Relaxed structures: Be3HgS4

In Be3HgS4, a fraction x of the Hg atoms was replaced by Cd. Every composition used one cell of 16 atoms with 2 of these sites, and the atoms and the lattice relaxed.

Be3HgS4 (P-43m), relaxed in SCAN0 (VASP):
{"group": "P-43m", "cell": {"a": 5.116}, "sites": [["Be", "3c", 0, 0.5, 0.5], ["Hg", "1a", 0, 0, 0], ["S", "4e", 0.275, 0.275, 0.275]]}

Be6CdHgS8 (F-43m), relaxed in PBEsol (GPAW):
{"group": "F-43m", "cell": {"a": 10.228}, "sites": [["Be", "24g", 0.0003, 0.25, 0.25], ["Cd", "4a", 0, 0, 0], ["Hg", "4b", 0, 0, 0.5], ["S", "16e", 0.1369, 0.1369, 0.1369], ["S", "16e", 0.1381, 0.1381, 0.6381]]}

Be6CdHgS8 (F-43m), relaxed in r2SCAN (VASP):
{"group": "F-43m", "cell": {"a": 10.289}, "sites": [["Be", "24g", 0.0004, 0.25, 0.25], ["Cd", "4a", 0, 0, 0], ["Hg", "4b", 0, 0, 0.5], ["S", "16e", 0.137, 0.137, 0.137], ["S", "16e", 0.1379, 0.1379, 0.6379]]}

Be6CdHgS8 (F-43m), relaxed in SCAN0 (VASP):
{"group": "F-43m", "cell": {"a": 10.231}, "sites": [["Be", "24g", 0.0004, 0.25, 0.25], ["Cd", "4a", 0, 0, 0], ["Hg", "4b", 0, 0, 0.5], ["S", "16e", 0.137, 0.137, 0.137], ["S", "16e", 0.1375, 0.1375, 0.6375]]}

Be3CdS4 (P-43m), relaxed in HSE06 (VASP):
{"group": "P-43m", "cell": {"a": 5.126}, "sites": [["Be", "3c", 0, 0.5, 0.5], ["Cd", "1a", 0, 0, 0], ["S", "4e", 0.2744, 0.2744, 0.2744]]}

Be3CdS4 (P-43m), relaxed in PBEsol (GPAW):
{"group": "P-43m", "cell": {"a": 5.106}, "sites": [["Be", "3c", 0, 0.5, 0.5], ["Cd", "1a", 0, 0, 0], ["S", "4e", 0.2738, 0.2738, 0.2738]]}

Be3CdS4 (P-43m), relaxed in SCAN0 (VASP):
{"group": "P-43m", "cell": {"a": 5.115}, "sites": [["Be", "3c", 0, 0.5, 0.5], ["Cd", "1a", 0, 0, 0], ["S", "4e", 0.2739, 0.2739, 0.2739]]}
